Relaxed point defects in Cu2BeSnSe4 (I-4)

Each is one defect in a periodic cell, named by the atoms that it adds and removes. Nearby atoms may have rearranged, and its site needn't be the most stable one. Unless it was free, the lattice is the bulk crystal's, which may come from another functional.

One interstitial Ni atom (Be6Cu12NiSe24Sn6, charge +1, atomic moments summing to 1 μB), loosely relaxed in HSE06:
49
Lattice="2.7966 -8.3898 -5.5078 2.7966 8.3898 -5.5078 8.3898 -2.7966 5.5078" pbc="T T T"
Cu 5.613 -2.792 -8.289
Sn 8.373 -0.038 -8.232
Se 6.852 -4.212 -6.756
Se 9.949 -1.366 -6.753
Se 6.848 1.376 -6.76
Se 4.326 4.21 -6.761
Se 4.363 -1.382 -6.749
Cu 8.361 -2.748 -5.565
Cu 2.795 -8.377 -5.505
Be 5.582 -5.561 -5.528
Cu 2.797 -2.765 -5.501
Be 5.6 0.012 -5.504
Cu 8.364 2.78 -5.494
Be 5.575 5.578 -5.513
Se 6.937 -6.844 -4.254
Se 4.213 -4.335 -4.276
Se 9.817 -4.243 -4.304
Se 6.954 -1.255 -4.269
Se 12.56 -1.247 -4.268
Se 4.217 1.257 -4.275
Se 9.808 1.269 -4.265
Se 6.95 4.34 -4.267
Se 4.22 6.856 -4.282
Cu 2.798 -5.588 -2.764
Sn 5.572 -2.792 -2.774
Cu 8.446 -0.087 -2.805
Cu 2.774 0.05 -2.774
Sn 5.562 2.812 -2.776
Sn 11.237 -2.781 -2.714
Cu 8.305 -5.498 -2.627
Se 9.655 -6.986 -1.252
Se 3.987 -1.449 -1.298
Se 7.155 1.414 -1.312
Se 9.673 4.19 -1.265
Se 7.068 -4.122 -1.192
Se 9.655 -1.435 -1.24
Se 1.534 1.44 -1.241
Be 8.382 -8.366 0.01
Be 8.398 -2.788 0.009
Cu 5.482 -0.189 0.008
Cu 11.199 -0.022 -0.029
Be 8.471 2.813 -0.028
Ni 6.576 1.792 0.992
Se 9.753 -4.045 1.243
Se 9.801 1.531 1.233
Se 7.03 -1.536 1.26
Sn 8.398 -5.593 2.748
Cu 5.584 -2.798 2.74
Sn 8.405 0.021 2.757

One interstitial Ni atom (Be6Cu12NiSe24Sn6), relaxed in HSE06:
49
Lattice="2.7966 -8.3898 -5.5078 2.7966 8.3898 -5.5078 8.3898 -2.7966 5.5078" pbc="T T T"
Cu 5.711 -2.721 -8.198
Se 4.338 -1.375 -6.754
Se 6.844 1.374 -6.767
Se 4.318 4.224 -6.772
Se 6.869 -4.234 -6.749
Se 9.906 -1.342 -6.747
Cu 2.799 -8.373 -5.508
Be 5.623 -5.598 -5.49
Cu 2.809 -2.793 -5.491
Cu 8.383 -2.793 -5.513
Be 5.587 0.003 -5.514
Be 11.174 0.015 -5.482
Se 7.005 -6.883 -4.293
Se 4.241 -4.34 -4.27
Se 9.823 -4.327 -4.3
Se 6.953 -1.26 -4.259
Se 12.561 -1.245 -4.266
Se 4.188 1.261 -4.307
Se 6.942 4.327 -4.302
Se 4.243 6.877 -4.284
Se 9.797 1.264 -4.25
Sn 5.601 -8.363 -2.77
Cu 2.797 -5.575 -2.762
Cu 8.434 -5.619 -2.803
Sn 5.594 -2.807 -2.753
Sn 11.208 -2.818 -2.787
Cu 2.797 0.017 -2.769
Sn 5.562 2.791 -2.801
Cu 8.39 -0.031 -2.744
Cu 8.256 5.548 -2.711
Se 7.137 -4.229 -1.308
Se 9.627 -1.487 -1.251
Se 4.06 -1.416 -1.273
Se 7.168 1.479 -1.279
Se 9.664 4.23 -1.291
Se 9.638 -7.005 -1.204
Se 1.567 1.422 -1.222
Cu 5.593 -5.597 -0.018
Be 8.354 -2.875 -0.011
Be 2.793 -2.785 -0.029
Cu 5.686 -0.02 -0.047
Cu 11.098 0.012 -0.012
Be 8.439 2.865 -0.025
Ni 8.385 0.012 0.509
Se 9.763 -4.068 1.242
Se 6.95 -1.677 1.207
Se 9.84 1.689 1.22
Sn 8.387 -5.585 2.745
Sn 8.387 -0.002 2.859

One interstitial Ni atom (Be6Cu12NiSe24Sn6, charge -1, atomic moments summing to 0.7 μB), loosely relaxed in HSE06:
49
Lattice="2.7966 -8.3898 -5.5078 2.7966 8.3898 -5.5078 8.3898 -2.7966 5.5078" pbc="T T T"
Cu 5.725 -2.749 -8.211
Se 4.377 -1.424 -6.763
Se 6.837 1.361 -6.769
Se 4.317 4.235 -6.794
Se 6.836 -4.223 -6.735
Se 9.903 -1.336 -6.74
Be 5.623 -5.58 -5.466
Cu 2.817 -2.76 -5.471
Cu 8.393 -2.823 -5.516
Cu 13.972 -2.798 -5.509
Be 5.568 -0.025 -5.524
Se 7.007 -6.877 -4.278
Se 9.846 -4.355 -4.327
Se 6.957 -1.268 -4.279
Se 12.556 -1.252 -4.281
Se 4.194 1.265 -4.34
Se 9.805 1.289 -4.287
Se 6.93 4.343 -4.327
Se 4.246 6.866 -4.294
Se 4.228 -4.338 -4.242
Sn 5.595 -8.373 -2.773
Cu 2.781 -5.593 -2.768
Cu 8.463 -5.621 -2.822
Sn 5.6 -2.795 -2.761
Cu 8.404 -0.01 -2.848
Cu 2.794 0.062 -2.792
Sn 11.18 -2.809 -2.731
Sn 5.6 2.757 -2.744
Cu 8.237 5.545 -2.712
Se 7.144 -4.224 -1.337
Se 4.052 -1.396 -1.306
Se 9.65 4.218 -1.3
Se 9.629 -6.971 -1.167
Se 9.536 -1.391 -1.226
Se 1.594 1.408 -1.165
Se 7.254 1.357 -1.232
Be 2.806 -2.776 -0.05
Be 8.396 -8.368 0.026
Cu 5.576 -5.572 -0.041
Be 8.314 -2.834 -0.023
Cu 5.656 -0.021 -0.019
Cu 11.112 0.012 -0.01
Be 8.457 2.82 -0.025
Ni 8.4 -0.019 0.584
Se 9.748 -4.024 1.229
Se 6.904 -1.696 1.206
Se 9.873 1.696 1.213
Sn 8.386 -5.568 2.728
Sn 8.398 0.006 2.926

One interstitial Ni atom (Be6Cu12NiSe24Sn6, charge +2), loosely relaxed in HSE06:
49
Lattice="2.7966 -8.3898 -5.5078 2.7966 8.3898 -5.5078 8.3898 -2.7966 5.5078" pbc="T T T"
Sn 8.37 0.014 -8.252
Cu 5.659 -2.724 -8.188
Se 9.922 -1.344 -6.756
Se 6.839 1.385 -6.758
Se 6.834 -4.216 -6.732
Se 4.304 -1.378 -6.731
Se 4.295 4.218 -6.727
Cu 2.797 -8.374 -5.503
Be 5.599 -5.59 -5.455
Cu 8.376 -2.762 -5.525
Be 5.597 0.01 -5.534
Be 11.157 0.026 -5.492
Cu 8.379 2.782 -5.501
Cu 2.788 -2.781 -5.448
Se 12.592 -1.196 -4.286
Se 4.168 1.226 -4.304
Se 6.962 4.362 -4.315
Se 4.198 6.867 -4.264
Se 6.981 -6.848 -4.235
Se 4.227 -4.317 -4.238
Se 9.769 -4.305 -4.25
Se 6.946 -1.244 -4.248
Se 9.778 1.25 -4.225
Sn 11.308 -2.839 -2.875
Sn 5.467 2.888 -2.897
Cu 2.793 -5.558 -2.733
Cu 8.377 -5.564 -2.731
Sn 5.584 -2.784 -2.729
Cu 2.807 0.015 -2.727
Cu 8.367 -0.022 -2.727
Sn 11.162 2.779 -2.728
Cu 8.307 5.552 -2.712
Se 9.67 -1.56 -1.266
Se 7.089 1.564 -1.301
Se 9.609 -6.953 -1.179
Se 7.109 -4.174 -1.224
Se 4.084 -1.383 -1.215
Se 1.576 1.415 -1.196
Se 9.651 4.203 -1.238
Ni 8.359 -0.006 -0.067
Be 8.395 -2.884 0.037
Be 2.776 -2.759 -0.023
Cu 11.09 -0.027 0.013
Cu 5.661 0.057 0.025
Be 8.333 2.916 -0.033
Se 9.754 -4.063 1.315
Se 7.043 -1.529 1.323
Se 9.679 1.525 1.298
Sn 8.374 0.02 2.94

One interstitial Ni atom (Be6Cu12NiSe24Sn6, charge +4), loosely relaxed in HSE06:
49
Lattice="2.7966 -8.3898 -5.5078 2.7966 8.3898 -5.5078 8.3898 -2.7966 5.5078" pbc="T T T"
Sn 8.104 -0.058 -8.292
Cu 5.565 -2.869 -8.212
Se 4.324 -1.382 -6.774
Se 9.942 -1.329 -6.759
Se 4.324 4.208 -6.755
Se 6.868 -4.268 -6.735
Se 6.828 1.437 -6.711
Be 5.548 -5.596 -5.548
Cu 8.387 -2.823 -5.536
Cu 13.963 -2.795 -5.498
Cu 2.821 -2.745 -5.474
Be 5.577 -0.012 -5.543
Cu 2.808 2.787 -5.522
Se 4.205 -4.346 -4.258
Se 9.805 -4.307 -4.294
Se 6.997 -1.246 -4.307
Se 12.575 -1.244 -4.255
Se 4.188 1.232 -4.273
Se 9.798 1.26 -4.258
Se 4.102 6.744 -4.316
Se 7.051 -6.875 -4.197
Se 6.977 4.329 -4.243
Sn 5.606 -2.782 -2.804
Sn 11.181 -2.781 -2.768
Cu 8.413 -0.04 -2.784
Sn 5.582 2.76 -2.796
Cu 2.79 -5.572 -2.747
Cu 8.432 -5.525 -2.738
Cu 2.819 0.005 -2.726
Cu 8.424 5.561 -2.707
Se 7.104 -4.174 -1.265
Se 7.167 1.401 -1.3
Se 9.665 4.157 -1.255
Se 9.66 -6.959 -1.214
Se 4.094 -1.413 -1.249
Se 9.64 -1.414 -1.235
Se 1.527 1.381 -1.233
Be 8.425 -2.861 -0.083
Cu 5.667 0.08 -0.051
Be 8.425 -8.348 0.023
Cu 5.619 -5.57 0.022
Be 2.83 -2.816 -0.048
Be 8.384 2.784 -0.023
Se 9.774 1.529 1.235
Se 9.776 -4.017 1.264
Se 7.001 -1.484 1.301
Ni 4.931 -0.553 2.162
Sn 8.412 -5.604 2.722
Sn 8.437 0.072 2.815

One interstitial Ni atom (Be6Cu12NiSe24Sn6, charge -2), relaxed in HSE06:
49
Lattice="2.7966 -8.3898 -5.5078 2.7966 8.3898 -5.5078 8.3898 -2.7966 5.5078" pbc="T T T"
Cu 5.56 2.77 -8.283
Cu 5.738 -2.771 -8.239
Se 4.416 -1.46 -6.778
Se 6.836 1.349 -6.78
Se 4.32 4.248 -6.819
Se 6.806 -4.214 -6.733
Se 9.902 -1.347 -6.733
Cu 8.404 -2.87 -5.521
Cu 13.947 -2.816 -5.505
Cu 2.824 -2.711 -5.456
Be 5.548 -0.039 -5.533
Be 11.201 0.016 -5.47
Be 5.622 -5.547 -5.445
Se 9.882 -4.394 -4.355
Se 4.212 1.277 -4.361
Se 6.918 4.369 -4.366
Se 7.007 -6.856 -4.268
Se 6.968 -1.275 -4.314
Se 12.532 -1.278 -4.279
Se 9.804 1.316 -4.325
Se 4.252 6.856 -4.308
Se 4.202 -4.339 -4.221
Cu 8.409 0.014 -2.943
Sn 5.6 -8.384 -2.778
Cu 8.503 -5.637 -2.847
Sn 5.605 -2.779 -2.775
Cu 2.784 0.123 -2.819
Sn 5.681 2.721 -2.674
Cu 8.243 5.547 -2.73
Sn 11.105 -2.801 -2.644
Se 7.156 -4.225 -1.369
Se 4.031 -1.371 -1.357
Se 9.64 4.196 -1.317
Se 9.439 -1.27 -1.179
Se 9.619 -6.943 -1.117
Se 7.36 1.199 -1.14
Se 1.617 1.393 -1.096
Cu 5.558 -5.543 -0.064
Be 2.822 -2.763 -0.084
Be 8.265 -2.796 -0.048
Cu 5.584 -0.015 -0.009
Cu 11.159 0.014 -0.009
Be 8.49 2.762 -0.024
Ni 8.4 -0.048 0.683
Se 9.729 -3.967 1.209
Se 6.846 -1.702 1.174
Se 9.907 1.675 1.217
Sn 8.395 -5.549 2.702
Sn 8.418 0.013 3.017
